Relaxed crystal structures

Ni(BrO3)2 (P21), relaxed in r2SCAN+U:
{"group": "P2_1", "cell": {"a": 5.199, "b": 5.507, "c": 8.863, "beta": 90.1}, "sites": [["Ni", "2a", 0.2667, 0.25, 0.2556], ["Br", "2a", 0.2269, 0.1085, 0.6018], ["Br", "2a", 0.2376, 0.634, 0.9337], ["O", "2a", 0.3578, 0.0331, 0.436], ["O", "2a", 0.9596, 0.0332, 0.2023], ["O", "2a", 0.4791, 0.0188, 0.1197], ["O", "2a", 0.1487, 0.4622, 0.0787], ["O", "2a", 0.5937, 0.4614, 0.2718], ["O", "2a", 0.0544, 0.4616, 0.4026]]}

Ni(BrO3)2 (Pa-3), relaxed in r2SCAN+U:
{"group": "Pa-3", "cell": {"a": 8.109}, "sites": [["Ni", "4a", 0, 0, 0], ["Br", "8c", 0.3474, 0.3474, 0.3474], ["O", "24d", 0.3206, 0.4126, 0.1549]]}

Ni(ClO3)2 (P21), relaxed in r2SCAN+U:
{"group": "P2_1", "cell": {"a": 4.966, "b": 5.907, "c": 8.373, "beta": 88.72}, "sites": [["Ni", "2a", 0.2644, 0.25, 0.2536], ["Cl", "2a", 0.2275, 0.0637, 0.5986], ["Cl", "2a", 0.2286, 0.6219, 0.9436], ["O", "2a", 0.3705, 0.0421, 0.439], ["O", "2a", 0.9483, 0.0437, 0.189], ["O", "2a", 0.4917, 0.0457, 0.1031], ["O", "2a", 0.1468, 0.4879, 0.0871], ["O", "2a", 0.5892, 0.4648, 0.2816], ["O", "2a", 0.0142, 0.4135, 0.415]]}

Ni(BrO3)2 (P3), relaxed in r2SCAN+U:
{"group": "P3", "cell": {"a": 8.908, "c": 5.486}, "sites": [["Ni", "1a", 0, 0, 0.75], ["Ni", "1b", "1/3", "2/3", 0.2761], ["Ni", "1c", "2/3", "1/3", 0.2418], ["Br", "3d", 0.3096, -0.0046, 0.1367], ["Br", "3d", 0.6467, -0.0013, 0.623], ["O", "3d", 0.1345, 0.919, 0.9602], ["O", "3d", 0.8517, 0.0687, 0.5351], ["O", "3d", 0.4799, 0.6092, 0.0504], ["O", "3d", 0.1968, 0.7412, 0.4949], ["O", "3d", 0.811, 0.2645, 0.0195], ["O", "3d", 0.5333, 0.416, 0.4647]]}

Ni(BrO3)2 (P21/c), relaxed in r2SCAN+U:
{"group": "P2_1/n", "cell": {"a": 5.059, "b": 6.271, "c": 7.915, "beta": 88.2}, "sites": [["Ni", "2a", 0, 0, 0], ["Br", "4e", 0.9801, 0.4605, 0.758], ["O", "4e", 0.8944, 0.2995, 0.9175], ["O", "4e", 0.6742, 0.8521, 0.9057], ["O", "4e", 0.2011, 0.906, 0.7816]]}

Ni(BrO3)2 (P21), relaxed in r2SCAN+U:
{"group": "P2_1", "cell": {"a": 10.228, "b": 5.542, "c": 8.948, "beta": 90.18}, "sites": [["Ni", "2a", 0.6199, 0.2774, 0.7477], ["Ni", "2a", 0.8742, 0.25, 0.2504], ["Br", "2a", 0.609, 0.1606, 0.0905], ["Br", "2a", 0.6403, 0.6269, 0.4331], ["Br", "2a", 0.8859, 0.1293, 0.5969], ["Br", "2a", 0.8605, 0.6225, 0.9237], ["O", "2a", 0.6623, 0.0586, 0.9257], ["O", "2a", 0.4556, 0.0632, 0.7131], ["O", "2a", 0.7298, 0.0507, 0.6213], ["O", "2a", 0.5623, 0.4841, 0.5708], ["O", "2a", 0.7875, 0.479, 0.7824], ["O", "2a", 0.5282, 0.5039, 0.8898], ["O", "2a", 0.9178, 0.0173, 0.4269], ["O", "2a", 0.7152, 0.0362, 0.211], ["O", "2a", 0.9828, 0.043, 0.1015], ["O", "2a", 0.8139, 0.4793, 0.0782], ["O", "2a", 0.0408, 0.441, 0.2844], ["O", "2a", 0.7771, 0.4694, 0.4044]]}

Ni(ClO3)2 (P21), relaxed in r2SCAN+U:
{"group": "P2_1", "cell": {"a": 9.433, "b": 6.163, "c": 8.491, "beta": 91.02}, "sites": [["Ni", "2a", 0.6158, 0.277, 0.745], ["Ni", "2a", 0.8755, 0.2462, 0.2527], ["Cl", "2a", 0.5844, 0.1621, 0.0948], ["Cl", "2a", 0.6555, 0.5856, 0.4428], ["Cl", "2a", 0.8798, 0.0556, 0.5938], ["Cl", "2a", 0.8647, 0.561, 0.9227], ["O", "2a", 0.6352, 0.0799, 0.9394], ["O", "2a", 0.4255, 0.1054, 0.7098], ["O", "2a", 0.7225, 0.0523, 0.6151], ["O", "2a", 0.5674, 0.4353, 0.5398], ["O", "2a", 0.8153, 0.3994, 0.8013], ["O", "2a", 0.5491, 0.543, 0.8706], ["O", "2a", 0.9024, 0.0053, 0.4236], ["O", "2a", 0.6908, 0.0839, 0.2148], ["O", "2a", 0.9763, 0.0543, 0.0877], ["O", "2a", 0.8289, 0.4791, 0.082], ["O", "2a", 0.0707, 0.3579, 0.3182], ["O", "2a", 0.7914, 0.472, 0.4078]]}

Ni(ClO3)2 (P21/c), relaxed in r2SCAN+U:
{"group": "P2_1/n", "cell": {"a": 5.027, "b": 6.687, "c": 7.438, "beta": 89.41}, "sites": [["Ni", "2a", 0, 0, 0], ["Cl", "4e", 0.9901, 0.717, 0.6639], ["O", "4e", 0.7797, 0.2427, 0.9159], ["O", "4e", 0.6756, 0.8142, 1.0067], ["O", "4e", 0.0606, 0.9187, 0.7364]]}

Ni(ClO3)2 (P21/c), relaxed in r2SCAN+U:
{"group": "P2_1/n", "cell": {"a": 4.866, "b": 6.244, "c": 7.757, "beta": 88.05}, "sites": [["Ni", "2a", 0, 0, 0], ["Cl", "4e", 0.9786, 0.4351, 0.7531], ["O", "4e", 0.899, 0.2982, 0.9038], ["O", "4e", 0.6664, 0.8468, 0.9], ["O", "4e", 0.2206, 0.8958, 0.783]]}

Ni(ClO3)2 (Pa-3), relaxed in r2SCAN+U:
{"group": "Pa-3", "cell": {"a": 7.904}, "sites": [["Ni", "4a", 0, 0, 0], ["Cl", "8c", 0.351, 0.351, 0.351], ["O", "24d", 0.4637, 0.4682, 0.2543]]}
